Relaxed structures from a DFT study of the intrinsic stacking fault on (111) in a random zinc-blende Ga0.75In0.25Sb alloy

They can include metastable forms and reference structures, such as a clean host or a free molecule. Learned potentials proposed many of the starting structures, and made any amorphous part.

The alloy (54 Ga, 18 In and 72 Sb atoms), relaxed in r2SCAN:
144
Lattice="13.2351 -7.6413 0 0 15.2826 0 0 -2.5471 21.644" pbc="T T T"
In 8.812 -2.582 0.436
In 6.6 1.343 0.42
Ga 8.861 5.126 0.402
Ga 2.194 8.925 0.405
Ga 6.605 8.914 0.395
Ga 4.314 12.684 0.404
Ga 11.064 1.321 0.466
In 0.036 5.092 0.458
Ga 4.437 5.125 0.457
Ga 13.229 5.056 0.491
Ga 11.026 8.853 0.47
Ga 2.191 1.235 0.564
Sb 11.072 -6.377 3.139
Sb 4.278 -2.495 3.056
Sb 4.322 5.071 3.124
Sb 8.954 5.073 3.074
Sb 2.088 8.817 3.065
Sb 6.733 9.01 3.052
Sb 8.933 -2.568 3.244
Sb 2.189 1.271 3.225
Sb 11.02 1.251 3.16
Sb 6.611 1.461 3.212
Sb 0.004 12.69 3.166
Sb 13.227 -2.588 3.266
Ga 8.916 -5.099 4.04
In 6.586 -1.221 4.023
Ga 13.223 2.505 4.025
Ga 8.863 2.595 4.024
In 6.647 6.376 4.031
Ga 11.083 6.377 4.01
In 4.36 10.16 4.03
Ga 13.231 -5.118 4.103
Ga 2.145 -1.27 4.056
Ga 11.087 -1.269 4.086
Ga 4.358 2.578 4.086
Ga 2.168 6.336 4.051
Sb 8.931 -5.12 6.702
Sb 2.164 -1.31 6.741
Sb 11.14 -1.328 6.736
Sb 8.724 2.655 6.675
Sb 2.229 6.325 6.73
Sb 11.065 6.47 6.684
Sb 0.095 10.095 6.693
Sb 6.455 -1.214 6.805
Sb 0.03 2.527 6.782
Sb 4.359 2.561 6.756
Sb 6.613 6.415 6.843
Sb 4.317 10.091 6.835
In 8.83 0.015 7.627
Ga 2.195 3.823 7.643
In 11.072 3.83 7.645
Ga 6.536 3.863 7.603
Ga 0.066 7.599 7.637
Ga 8.863 7.662 7.589
In 6.618 -3.852 7.686
Ga 11.085 -3.844 7.66
Ga 0.016 0.009 7.661
Ga 4.29 0.029 7.662
Ga 4.366 7.584 7.686
Ga 2.192 11.439 7.664
Sb 8.932 7.73 10.228
Sb 4.277 -0.047 10.328
Sb 2.178 3.805 10.321
Sb 6.5 3.881 10.255
Sb 0.034 7.612 10.317
Sb 4.306 7.588 10.34
Sb 2.225 11.425 10.343
Sb 11.049 -3.802 10.354
Sb 0.005 -0.019 10.351
Sb 8.942 -0.021 10.422
Sb 6.625 -3.676 10.473
Sb 11.15 3.731 10.45
Ga 11.065 -6.343 11.189
Ga 2.173 1.291 11.235
Ga 0.022 5.098 11.215
Ga 4.338 5.086 11.243
In 8.826 5.117 11.239
Ga 2.177 8.896 11.243
Ga 0.069 12.716 11.235
Ga 4.363 -2.537 11.282
Ga 8.871 -2.522 11.3
Ga 11.119 1.202 11.283
In 6.591 1.266 11.272
In 6.609 8.921 11.289
Sb 10.895 -6.436 13.858
Sb 2.336 1.379 13.92
Sb 0.114 5.135 13.904
Sb 4.434 5.127 13.945
Sb 2.225 8.89 13.937
Sb 0.119 12.652 13.896
Sb 4.413 -2.527 13.982
Sb 8.725 -2.487 13.97
Sb 11.049 1.115 13.951
Sb 6.653 1.326 14.09
Sb 8.699 5.153 14.053
Sb 6.577 8.923 14.111
In 0.031 0.02 14.805
Ga 4.462 0.025 14.841
Ga 2.269 3.89 14.846
Ga 2.262 11.404 14.816
Ga 6.6 -3.805 14.885
In 11.038 -3.813 14.876
Ga 8.82 -0.001 14.911
In 11.015 3.774 14.878
Ga 6.563 3.86 14.933
Ga 0.047 7.628 14.864
Ga 4.386 7.628 14.897
Ga 8.76 7.651 14.938
Sb 4.521 0.064 17.502
Sb 2.205 3.986 17.543
Sb 2.194 11.317 17.481
Sb 13.131 -7.6 17.607
Sb 6.756 -3.876 17.569
Sb 8.837 -0.006 17.602
Sb 13.209 0.005 17.557
Sb 6.582 3.877 17.61
Sb 4.4 7.636 17.59
Sb 8.81 7.625 17.619
Sb 11.06 -3.826 17.701
Sb 10.889 3.73 17.695
Ga 6.664 1.343 18.449
Ga 10.973 -6.374 18.505
In 4.43 -2.578 18.465
Ga 8.875 -2.531 18.483
Ga 13.229 -2.491 18.478
Ga 11.021 1.216 18.523
In 2.222 1.334 18.482
In 13.21 5.041 18.548
Ga 4.405 5.133 18.521
Ga 8.774 5.102 18.525
Ga 2.181 8.847 18.476
Ga 6.604 8.891 18.456
Sb 11.05 -6.52 21.136
Sb 8.924 -2.481 21.137
Sb 6.636 1.435 21.119
Sb 0.007 5.197 21.139
Sb 6.484 8.873 21.128
Sb 11.041 1.284 21.198
Sb 4.385 5.101 21.204
Sb 8.817 5.109 21.195
Sb 2.147 8.895 21.159
Sb 4.302 -2.617 21.266
Sb 2.343 1.185 21.278
Sb 0.011 12.695 21.358

The alloy (54 Ga, 18 In and 72 Sb atoms), relaxed in r2SCAN:
144
Lattice="13.2351 -7.6413 0 0 15.2826 0 2.2059 1.2735 21.6448" pbc="T T T"
In 8.82 -2.582 0.434
In 6.596 1.342 0.419
Ga 8.862 5.129 0.405
Ga 2.198 8.917 0.402
Ga 6.603 8.908 0.396
Ga 4.316 12.681 0.398
In 13.259 -2.553 0.458
Ga 11.06 1.326 0.467
Ga 4.436 5.131 0.457
Ga 13.229 5.054 0.488
Ga 11.028 8.858 0.473
Ga 2.194 1.23 0.566
Sb 4.32 5.073 3.129
Sb 8.951 5.067 3.075
Sb 2.091 8.809 3.063
Sb 11.072 8.907 3.138
Sb 6.725 8.999 3.052
Sb 4.276 12.785 3.051
Sb 8.937 -2.574 3.242
Sb 11.017 1.249 3.16
Sb 2.19 1.268 3.227
Sb 6.606 1.457 3.211
Sb 13.237 5.044 3.163
Sb 13.221 -2.592 3.268
In 6.589 -1.226 4.013
Ga 13.226 2.499 4.017
Ga 8.858 2.588 4.025
In 6.649 6.37 4.042
Ga 11.08 6.378 3.997
In 4.358 10.161 4.031
Ga 8.909 10.176 4.029
Ga 13.234 -5.122 4.109
Ga 11.087 -1.266 4.091
Ga 4.357 2.582 4.093
Ga 2.161 6.331 4.06
Ga 2.143 14.011 4.053
Sb 11.143 -1.319 6.743
Sb 13.337 2.452 6.683
Sb 8.725 2.651 6.677
Sb 2.225 6.329 6.745
Sb 11.063 6.481 6.667
Sb 8.923 10.159 6.687
Sb 2.164 13.981 6.736
Sb 13.272 -5.111 6.788
Sb 6.467 -1.208 6.796
Sb 4.364 2.573 6.766
Sb 4.319 10.105 6.837
Sb 6.622 6.416 6.856
Ga 11.075 -3.847 7.625
Ga 4.3 0.031 7.643
In 11.078 3.838 7.605
Ga 6.548 3.862 7.624
Ga 8.871 7.666 7.602
In 8.834 0.016 7.65
Ga 13.3 -0.034 7.666
Ga 2.198 3.826 7.671
Ga 4.369 7.593 7.675
Ga 13.243 7.648 7.657
In 6.625 11.44 7.683
Ga 2.185 11.45 7.656
Sb 8.944 7.732 10.247
Sb 11.025 -3.812 10.306
Sb 4.284 -0.056 10.302
Sb 6.52 3.873 10.281
Sb 4.309 7.596 10.324
Sb 13.216 7.607 10.349
Sb 2.208 11.437 10.333
Sb 13.258 -0.018 10.356
Sb 11.151 3.741 10.403
Sb 2.175 3.8 10.355
Sb 8.941 -0.028 10.451
Sb 6.631 11.612 10.471
Ga 13.207 -2.562 11.183
Ga 2.162 1.247 11.195
Ga 4.359 5.101 11.237
Ga 2.191 8.915 11.233
Ga 11.069 8.961 11.215
Ga 8.883 -2.537 11.322
In 6.581 1.249 11.299
Ga 11.098 1.247 11.297
In 8.857 5.117 11.258
Ga 13.281 5.064 11.259
In 6.612 8.926 11.277
Ga 4.356 12.738 11.255
Sb 13.104 -2.612 13.855
Sb 2.307 1.18 13.862
Sb 13.246 4.949 13.934
Sb 4.548 5.187 13.924
Sb 2.321 8.957 13.918
Sb 10.92 8.967 13.903
Sb 4.42 12.716 13.947
Sb 8.801 -2.53 14.007
Sb 10.931 1.335 13.965
Sb 6.62 1.286 14.123
Sb 8.86 5.146 14.082
Sb 6.648 8.938 14.096
Ga 4.437 -0.062 14.842
In 2.235 3.826 14.788
Ga 10.959 -3.832 14.875
Ga 8.83 -0.006 14.902
In 13.241 0.011 14.877
Ga 11.026 3.824 14.904
Ga 6.674 3.859 14.878
In 13.203 7.608 14.859
Ga 4.458 7.691 14.887
Ga 8.824 7.678 14.931
Ga 2.24 11.454 14.863
Ga 6.61 11.481 14.891
Sb 4.38 -0.142 17.502
Sb 6.734 3.902 17.532
Sb 11.009 -3.85 17.574
Sb 8.975 -0.072 17.581
Sb 11.043 3.812 17.598
Sb 2.105 3.859 17.593
Sb 8.819 7.7 17.608
Sb 4.401 7.801 17.572
Sb 2.174 11.468 17.557
Sb 6.613 11.483 17.586
Sb 13.265 -0.008 17.701
Sb 13.086 7.556 17.678
Ga 8.824 -2.58 18.467
Ga 13.171 -2.564 18.477
In 6.64 1.241 18.451
Ga 11.084 1.289 18.487
Ga 13.222 5.042 18.517
In 4.42 5.15 18.504
Ga 8.884 5.171 18.461
Ga 10.99 8.931 18.534
Ga 2.191 8.973 18.489
Ga 6.624 8.962 18.492
Ga 4.383 12.667 18.481
In 2.164 1.225 18.555
Sb 13.253 -2.703 21.114
Sb 11.13 1.343 21.139
Sb 8.845 5.259 21.128
Sb 2.207 9.02 21.148
Sb 8.699 12.689 21.135
Sb 13.246 5.109 21.193
Sb 6.596 8.922 21.184
Sb 11.028 8.934 21.201
Sb 4.353 12.71 21.162
Sb 6.509 1.201 21.257
Sb 4.545 5.005 21.295
Sb 2.214 1.235 21.362

The alloy (54 Ga, 18 In and 72 Sb atoms), relaxed in r2SCAN:
144
Lattice="13.2351 -7.6413 0 0 15.2826 0 -2.2059 1.2735 21.6424" pbc="T T T"
In 8.816 -2.585 0.443
In 6.597 1.342 0.421
In 0.032 5.083 0.45
Ga 8.858 5.129 0.4
Ga 2.2 8.923 0.398
Ga 6.606 8.91 0.407
Ga 4.318 12.687 0.402
Ga 11.06 1.317 0.467
Ga 4.433 5.132 0.466
Ga 11.021 8.852 0.465
Ga -0.005 12.693 0.489
Ga 2.195 1.236 0.57
Sb 11.072 -6.377 3.135
Sb 4.325 5.073 3.133
Sb 8.953 5.07 3.074
Sb 2.093 8.809 3.058
Sb 6.735 9.006 3.063
Sb 4.287 12.788 3.053
Sb 11.021 1.245 3.161
Sb 2.193 1.269 3.228
Sb 6.611 1.461 3.212
Sb 0.005 12.685 3.163
Sb 8.937 -2.575 3.253
Sb -0.01 5.049 3.261
In 6.593 -1.217 4.028
Ga 8.864 2.591 4.025
In 6.652 6.376 4.043
Ga 11.081 6.379 4.002
Ga -0.006 10.141 4.014
In 4.356 10.161 4.026
Ga 2.149 14.008 4.044
Ga 8.919 -5.106 4.053
Ga 11.088 -1.271 4.094
Ga -0.002 2.521 4.102
Ga 4.358 2.58 4.09
Ga 2.164 6.331 4.054
Sb 8.93 -5.118 6.717
Sb 11.135 -1.32 6.748
Sb 8.723 2.659 6.677
Sb 2.222 6.323 6.735
Sb 11.059 6.487 6.674
Sb 0.098 10.095 6.68
Sb 2.166 13.973 6.724
Sb 6.463 -1.192 6.812
Sb 0.032 2.53 6.781
Sb 4.356 2.57 6.759
Sb 4.301 10.098 6.831
Sb 6.615 6.428 6.856
Ga 0.023 0.005 7.637
In 11.08 3.843 7.607
Ga 6.536 3.872 7.6
Ga 0.066 7.605 7.641
Ga 8.868 7.667 7.628
Ga 11.091 -3.84 7.662
Ga 4.283 0.034 7.653
In 8.837 0.03 7.67
Ga 2.193 3.821 7.664
Ga 4.356 7.589 7.681
Ga 2.179 11.449 7.666
In 6.605 11.442 7.657
Sb 6.505 3.882 10.248
Sb 4.262 -0.046 10.317
Sb 2.18 3.795 10.349
Sb 0.041 7.624 10.321
Sb 4.295 7.591 10.332
Sb 8.948 7.724 10.278
Sb 0.019 15.248 10.32
Sb 11.063 -3.805 10.353
Sb 6.605 -3.664 10.438
Sb 11.171 3.745 10.406
Sb 2.209 11.438 10.35
Sb 8.953 -0.01 10.474
Ga 11.116 -6.349 11.187
Ga 0.029 5.114 11.226
Ga 4.35 5.091 11.241
In 8.846 5.08 11.237
Ga 8.862 -2.547 11.264
Ga 11.146 1.247 11.287
Ga 2.158 1.267 11.259
In 6.565 1.268 11.265
Ga 2.18 8.915 11.252
In 6.595 8.939 11.253
Ga 0.057 12.726 11.271
Ga 4.348 12.753 11.274
Sb 8.711 -2.625 13.917
Sb 4.449 5.133 13.94
Sb 0.136 5.194 13.915
Sb 11.137 8.813 13.857
Sb 2.23 8.954 13.95
Sb 2.208 1.283 13.961
Sb 11.163 1.305 13.957
Sb 8.811 4.925 14.049
Sb 0.029 12.715 13.956
Sb 4.359 12.764 13.974
Sb 6.484 1.337 14.076
Sb 6.507 8.946 14.062
In 11.083 -3.832 14.815
Ga 2.277 3.845 14.791
Ga 0.05 15.233 14.804
Ga 4.366 -0.009 14.903
In 8.83 0.011 14.896
Ga 6.564 3.834 14.948
Ga 11.082 3.807 14.883
Ga 4.357 7.648 14.886
In 8.821 7.594 14.917
Ga 0.082 7.699 14.873
Ga 2.203 11.463 14.879
Ga 6.524 11.471 14.888
Sb 2.332 3.886 17.463
Sb -0.019 15.145 17.471
Sb 10.935 -3.781 17.614
Sb 4.533 -0.078 17.58
Sb 6.606 3.824 17.629
Sb 11.007 3.828 17.572
Sb 4.376 7.679 17.576
Sb 0.007 7.802 17.561
Sb 6.584 11.449 17.584
Sb 2.205 11.46 17.577
Sb 8.853 -0.002 17.717
Sb 8.69 7.563 17.724
Ga 8.757 -2.56 18.485
In 2.217 1.252 18.453
Ga 6.654 1.284 18.48
Ga 11.026 1.329 18.488
Ga 8.809 5.039 18.526
In 0.035 5.144 18.478
Ga 4.443 5.168 18.467
Ga 6.554 8.927 18.506
Ga 2.214 8.953 18.506
Ga -0.015 12.673 18.469
Ga 4.396 12.701 18.474
In 11.013 8.867 18.568
Sb 8.838 -2.704 21.12
Sb 6.713 1.337 21.136
Sb 11.036 1.375 21.145
Sb 4.421 5.259 21.131
Sb 4.281 12.689 21.139
Sb 8.832 5.101 21.2
Sb 2.186 8.923 21.195
Sb 6.604 8.931 21.183
Sb -0.053 12.717 21.155
Sb 2.094 1.208 21.257
Sb 0.142 5.004 21.276
Sb 11.043 8.875 21.371

The alloy (54 Ga, 18 In and 72 Sb atoms), relaxed in r2SCAN:
144
Lattice="13.2351 -7.6413 0 0 15.2826 0 2.2059 1.2735 21.6447" pbc="T T T"
In 8.828 -2.577 0.426
In 6.601 1.337 0.424
Ga 8.867 5.129 0.421
Ga 2.189 8.908 0.389
Ga 6.601 8.903 0.42
Ga 4.311 12.683 0.425
In 13.276 -2.543 0.478
Ga 11.074 1.336 0.472
Ga 4.423 5.124 0.46
Ga 13.238 5.061 0.491
Ga 11.037 8.87 0.47
Ga 2.191 1.225 0.554
Sb 4.314 5.07 3.13
Sb 8.955 5.068 3.09
Sb 2.084 8.805 3.054
Sb 11.078 8.912 3.136
Sb 6.729 8.998 3.072
Sb 4.279 12.788 3.073
Sb 8.941 -2.571 3.237
Sb 2.189 1.266 3.217
Sb 11.023 1.256 3.163
Sb 6.613 1.455 3.216
Sb 13.242 5.052 3.164
Sb 13.228 -2.586 3.282
In 6.597 -1.225 4.029
Ga 13.229 2.506 4.016
Ga 8.862 2.589 4.038
In 6.643 6.364 4.047
Ga 11.084 6.383 4.001
In 4.35 10.154 4.029
Ga 8.917 10.181 4.038
Ga 13.237 -5.12 4.106
Ga 11.086 -1.263 4.089
Ga 4.355 2.574 4.083
Ga 2.166 6.335 4.071
Ga 2.144 14.015 4.061
Sb 11.138 -1.315 6.74
Sb 13.331 2.459 6.681
Sb 8.723 2.65 6.694
Sb 11.06 6.484 6.67
Sb 8.928 10.163 6.698
Sb 2.161 13.978 6.743
Sb 13.268 -5.112 6.783
Sb 6.47 -1.208 6.812
Sb 4.356 2.56 6.754
Sb 2.222 6.325 6.753
Sb 4.307 10.089 6.836
Sb 6.608 6.411 6.861
Ga 11.084 -3.837 7.64
In 11.078 3.847 7.621
Ga 6.53 3.855 7.619
Ga 8.861 7.663 7.599
Ga 4.297 0.026 7.653
In 8.839 0.017 7.674
Ga 13.297 -0.027 7.65
Ga 2.198 3.816 7.663
Ga 4.36 7.585 7.7
Ga 13.244 7.653 7.657
Ga 2.185 11.445 7.659
In 6.613 11.43 7.673
Sb 8.938 7.726 10.241
Sb 11.054 -3.794 10.326
Sb 4.287 -0.053 10.314
Sb 13.267 0 10.333
Sb 2.182 3.79 10.346
Sb 6.495 3.866 10.272
Sb 13.228 7.624 10.345
Sb 2.217 11.435 10.336
Sb 11.166 3.764 10.422
Sb 4.301 7.591 10.354
Sb 8.963 -0.026 10.478
Sb 6.626 11.604 10.459
Ga 13.255 -2.529 11.182
Ga 2.167 1.249 11.224
In 8.83 5.1 11.229
Ga 11.067 8.964 11.183
Ga 8.879 -2.554 11.301
In 6.594 1.246 11.293
Ga 11.126 1.264 11.3
Ga 4.337 5.088 11.26
Ga 13.31 5.093 11.252
Ga 2.181 8.919 11.256
In 6.611 8.924 11.274
Ga 4.36 12.739 11.256
Sb 13.332 -2.459 13.839
Sb 10.902 8.978 13.837
Sb 2.304 1.178 13.89
Sb 4.405 5.089 13.947
Sb 13.356 5.069 13.91
Sb 2.225 8.928 13.939
Sb 4.415 12.696 13.935
Sb 8.744 -2.605 13.957
Sb 11.055 1.417 13.955
Sb 8.693 5.051 14.03
Sb 6.64 1.24 14.103
Sb 6.586 8.882 14.082
In 13.246 -5.095 14.799
Ga 6.58 -1.332 14.849
Ga 4.417 2.539 14.785
Ga 13.289 2.574 14.843
Ga 2.234 6.404 14.816
Ga 2.268 13.959 14.841
In 11.024 -1.238 14.895
Ga 8.829 2.559 14.908
Ga 6.566 6.358 14.904
In 11.035 6.363 14.866
Ga 4.4 10.183 14.874
Ga 8.766 10.179 14.895
Sb 4.374 2.549 17.43
Sb 6.594 -1.441 17.528
Sb 13.244 2.573 17.534
Sb 2.076 6.443 17.511
Sb 2.212 13.872 17.526
Sb 13.106 -5.034 17.614
Sb 8.951 2.634 17.587
Sb 6.726 6.437 17.563
Sb 4.403 10.138 17.57
Sb 8.833 10.179 17.594
Sb 10.976 -1.246 17.718
Sb 11.105 6.416 17.692
In 6.637 1.238 18.434
Ga 2.169 8.95 18.434
Ga 8.791 -2.59 18.492
Ga 13.189 -2.525 18.463
In 2.156 1.232 18.515
Ga 11.092 1.316 18.472
In 4.399 5.143 18.468
Ga 13.261 5.062 18.502
Ga 8.893 5.173 18.479
Ga 6.633 8.941 18.481
Ga 11 8.939 18.545
Ga 4.391 12.65 18.472
Sb 13.28 -2.685 21.115
Sb 11.149 1.357 21.139
Sb 2.196 9.009 21.118
Sb 13.258 5.12 21.195
Sb 8.841 5.262 21.153
Sb 6.597 8.915 21.189
Sb 11.031 8.938 21.223
Sb 4.357 12.707 21.168
Sb 8.685 12.685 21.167
Sb 2.212 1.234 21.34
Sb 6.51 1.195 21.256
Sb 4.537 4.996 21.275

The alloy (54 Ga, 18 In and 72 Sb atoms), relaxed in r2SCAN:
144
Lattice="13.2351 -7.6413 0 0 15.2826 0 -2.2059 1.2735 21.644" pbc="T T T"
In 8.82 -2.582 0.43
In 6.614 1.335 0.418
Ga 8.854 5.137 0.416
Ga 2.203 8.907 0.414
Ga 6.613 8.901 0.386
Ga 4.325 12.675 0.442
Ga 11.054 1.329 0.467
In 0.026 5.088 0.452
Ga 4.435 5.126 0.481
Ga 11.014 8.864 0.477
Ga -0.006 12.697 0.481
Ga 2.192 1.228 0.564
Sb 6.737 8.999 3.047
Sb 11.068 -6.37 3.141
Sb 4.322 5.071 3.144
Sb 8.952 5.076 3.087
Sb 2.093 8.802 3.071
Sb 4.286 12.783 3.087
Sb 8.939 -2.57 3.239
Sb 2.187 1.265 3.224
Sb 11.016 1.253 3.16
Sb 6.618 1.458 3.211
Sb 0.005 12.691 3.157
Sb -0.013 5.049 3.265
Ga 8.912 -5.099 4.042
In 6.601 -1.22 4.033
Ga 8.864 2.594 4.034
In 6.647 6.375 4.05
Ga 11.086 6.384 4.003
Ga -0.008 10.146 4.011
In 4.365 10.147 4.033
Ga 11.087 -1.265 4.089
Ga -0.002 2.521 4.108
Ga 4.358 2.572 4.082
Ga 2.161 6.326 4.069
Ga 2.143 14.01 4.059
Sb 8.93 -5.117 6.704
Sb 11.141 -1.316 6.741
Sb 8.729 2.654 6.688
Sb 11.068 6.489 6.674
Sb 0.1 10.102 6.678
Sb 2.163 13.977 6.741
Sb 6.479 -1.207 6.815
Sb 0.033 2.53 6.788
Sb 4.36 2.558 6.751
Sb 2.221 6.32 6.75
Sb 4.317 10.086 6.84
Sb 6.612 6.415 6.861
Ga 4.3 0.024 7.646
Ga 6.533 3.856 7.604
In 11.082 3.851 7.618
Ga 0.063 7.616 7.646
Ga 8.865 7.665 7.599
Ga 11.086 -3.835 7.652
Ga 0.016 0.013 7.67
In 8.844 0.024 7.674
Ga 2.199 3.813 7.665
Ga 4.358 7.581 7.698
Ga 2.191 11.444 7.656
In 6.616 11.431 7.681
Sb 8.931 7.729 10.24
Sb 11.048 -3.789 10.342
Sb 4.283 -0.059 10.305
Sb 2.176 3.789 10.348
Sb 6.49 3.864 10.254
Sb 0.024 7.648 10.328
Sb 2.219 11.439 10.335
Sb 11.158 3.773 10.418
Sb 4.287 7.583 10.352
Sb -0.001 15.27 10.365
Sb 6.62 -3.684 10.467
Sb 8.952 -0.014 10.479
Ga 11.061 -6.322 11.189
Ga 2.186 1.254 11.241
Ga 0.02 5.125 11.189
In 8.817 5.101 11.221
Ga 8.866 -2.541 11.301
In 6.576 1.251 11.286
Ga 11.121 1.275 11.294
Ga 4.34 5.077 11.251
Ga 2.174 8.925 11.251
In 6.595 8.912 11.272
Ga 0.074 12.73 11.254
Ga 4.362 12.741 11.27
Sb 0.114 5.205 13.846
Sb 10.891 8.967 13.841
Sb 2.344 1.188 13.913
Sb 11.054 1.429 13.946
Sb 4.421 5.076 13.938
Sb 2.226 8.937 13.933
Sb 0.124 12.696 13.912
Sb 8.726 -2.585 13.954
Sb 8.675 5.045 14.02
Sb 4.423 12.706 13.953
Sb 6.621 1.251 14.095
Sb 6.566 8.865 14.079
In 0.023 2.546 14.727
In 11.024 6.334 14.846
Ga 2.282 6.416 14.796
Ga 8.737 10.188 14.843
Ga 2.262 13.959 14.838
Ga 6.575 -1.299 14.889
In 11.019 -1.226 14.87
Ga 8.812 2.55 14.883
Ga 4.44 2.563 14.888
Ga 6.559 6.345 14.932
Ga 0.054 10.201 14.868
Ga 4.394 10.19 14.88
Sb -0.024 2.542 17.521
Sb 2.331 6.455 17.487
Sb 8.716 10.238 17.517
Sb 2.187 13.867 17.517
Sb 6.559 -1.266 17.586
Sb 4.516 2.645 17.572
Sb 8.838 2.557 17.561
Sb 6.668 6.391 17.607
Sb 0.012 10.136 17.569
Sb 4.4 10.19 17.579
Sb 10.912 -1.199 17.682
Sb 11.04 6.222 17.663
Ga 8.743 -2.548 18.446
Ga 6.663 1.292 18.423
In 2.242 1.235 18.478
Ga 11.009 1.331 18.48
In 0.043 5.15 18.494
Ga 8.814 5.052 18.511
Ga 4.465 5.182 18.462
Ga 2.227 8.93 18.482
Ga 6.594 8.933 18.464
Ga 0.012 12.639 18.498
Ga 4.384 12.707 18.46
In 10.967 8.887 18.552
Sb 8.841 -2.703 21.101
Sb 6.73 1.335 21.102
Sb 4.424 5.262 21.141
Sb 4.278 12.688 21.141
Sb 11.026 1.385 21.152
Sb 8.821 5.116 21.2
Sb 2.188 8.907 21.189
Sb 6.624 8.928 21.165
Sb -0.039 12.702 21.19
Sb 2.105 1.188 21.288
Sb 0.144 5.002 21.297
Sb 11.023 8.886 21.367

The alloy (54 Ga, 18 In and 72 Sb atoms), relaxed in r2SCAN:
144
Lattice="13.2351 -7.6413 0 0 15.2826 0 0 -2.5471 21.6448" pbc="T T T"
In 6.601 1.343 0.417
Ga 8.857 5.13 0.424
Ga 2.199 8.92 0.42
Ga 6.604 8.907 0.394
Ga 4.313 12.679 0.414
Ga 11.027 -6.421 0.458
In 8.806 -2.582 0.455
Ga 11.062 1.34 0.46
In 0.039 5.084 0.47
Ga 4.433 5.116 0.462
Ga 0.003 12.707 0.49
Ga 2.189 1.223 0.565
Sb 11.075 -6.373 3.128
Sb 4.279 -2.496 3.067
Sb 4.32 5.068 3.131
Sb 8.951 5.071 3.092
Sb 2.092 8.813 3.075
Sb 6.733 9.005 3.053
Sb 2.186 1.264 3.225
Sb 11.019 1.259 3.156
Sb 6.613 1.46 3.21
Sb 0.007 12.695 3.163
Sb 8.933 -2.571 3.258
Sb 13.228 -2.592 3.277
Ga 8.918 -5.106 4.04
In 6.589 -1.218 4.032
Ga 13.226 2.51 4.019
Ga 8.861 2.591 4.036
In 6.644 6.376 4.043
Ga 11.085 6.386 4.001
In 4.363 10.159 4.037
Ga 13.233 -5.123 4.108
Ga 2.145 -1.271 4.065
Ga 11.088 -1.26 4.083
Ga 4.356 2.573 4.082
Ga 2.167 6.334 4.064
Sb 8.931 -5.119 6.702
Sb 2.163 -1.304 6.749
Sb 11.14 -1.311 6.735
Sb 8.724 2.653 6.689
Sb 2.225 6.33 6.745
Sb 11.066 6.492 6.672
Sb 0.098 10.107 6.685
Sb 6.468 -1.204 6.816
Sb 0.032 2.53 6.786
Sb 4.357 2.561 6.75
Sb 4.314 10.095 6.843
Sb 6.613 6.421 6.856
Ga 11.086 -3.832 7.642
Ga 2.199 3.82 7.65
Ga 6.53 3.861 7.601
In 11.076 3.853 7.616
Ga 0.063 7.616 7.643
Ga 8.867 7.665 7.606
In 6.62 -3.85 7.679
Ga 0.014 0.013 7.672
Ga 4.295 0.028 7.66
In 8.84 0.019 7.669
Ga 4.363 7.587 7.697
Ga 2.19 11.446 7.672
Sb 8.944 7.72 10.249
Sb 11.053 -3.794 10.33
Sb 4.28 -0.061 10.322
Sb 2.181 3.791 10.328
Sb 6.489 3.864 10.251
Sb 0.025 7.635 10.324
Sb -0.001 -0.02 10.367
Sb 11.155 3.763 10.415
Sb 4.3 7.583 10.351
Sb 2.222 11.43 10.353
Sb 6.629 -3.696 10.466
Sb 8.952 -0.032 10.473
Ga 11.071 -6.316 11.194
Ga 2.175 1.268 11.234
Ga 0.025 5.11 11.179
Ga 4.337 5.08 11.247
In 8.815 5.091 11.228
Ga 2.175 8.904 11.249
Ga 8.874 -2.557 11.305
Ga 4.375 -2.55 11.277
In 6.584 1.25 11.276
Ga 11.116 1.263 11.281
In 6.613 8.905 11.285
Ga 0.067 12.72 11.259
Sb 10.906 -6.294 13.85
Sb 0.115 5.18 13.836
Sb 2.322 1.222 13.902
Sb 11.046 1.422 13.931
Sb 4.41 5.08 13.935
Sb 2.223 8.9 13.928
Sb 0.114 12.688 13.916
Sb 4.443 -2.582 13.959
Sb 8.743 -2.598 13.961
Sb 8.666 5.039 14.029
Sb 6.633 1.259 14.083
Sb 6.59 8.86 14.094
Ga 2.267 -1.298 14.757
In 0.013 2.558 14.833
Ga 2.258 6.38 14.835
In 11.009 6.352 14.825
Ga 0.054 10.175 14.84
Ga 4.39 10.16 14.845
Ga 8.757 -5.097 14.898
Ga 6.608 -1.285 14.879
In 11.039 -1.231 14.853
Ga 8.823 2.548 14.904
Ga 4.445 2.564 14.855
Ga 6.544 6.334 14.943
Sb 2.188 -1.268 17.404
Sb 4.521 2.64 17.529
Sb 2.205 6.312 17.547
Sb 0.007 10.05 17.527
Sb 4.374 10.05 17.523
Sb 8.776 -5.07 17.595
Sb 6.736 -1.198 17.566
Sb 8.899 2.58 17.59
Sb 6.598 6.351 17.624
Sb 10.914 6.432 17.636
Sb 13.104 -5.012 17.655
Sb 11.04 -1.254 17.668
Ga 6.686 1.355 18.433
Ga 6.589 8.892 18.447
Ga 10.951 -6.342 18.486
In 4.43 -2.57 18.453
Ga 8.863 -2.532 18.473
Ga 13.224 -2.496 18.499
In 2.224 1.313 18.474
Ga 11.043 1.263 18.51
Ga 4.41 5.117 18.507
Ga 8.792 5.098 18.507
In 13.209 5.054 18.508
Ga 2.188 8.824 18.461
Sb 11.044 -6.504 21.132
Sb 8.929 -2.485 21.14
Sb 6.64 1.442 21.121
Sb 6.481 8.871 21.134
Sb 11.043 1.317 21.2
Sb 4.383 5.089 21.206
Sb 8.822 5.103 21.195
Sb 0.006 5.197 21.166
Sb 2.15 8.885 21.162
Sb 4.302 -2.624 21.267
Sb 2.343 1.167 21.28
Sb 0.01 12.701 21.335
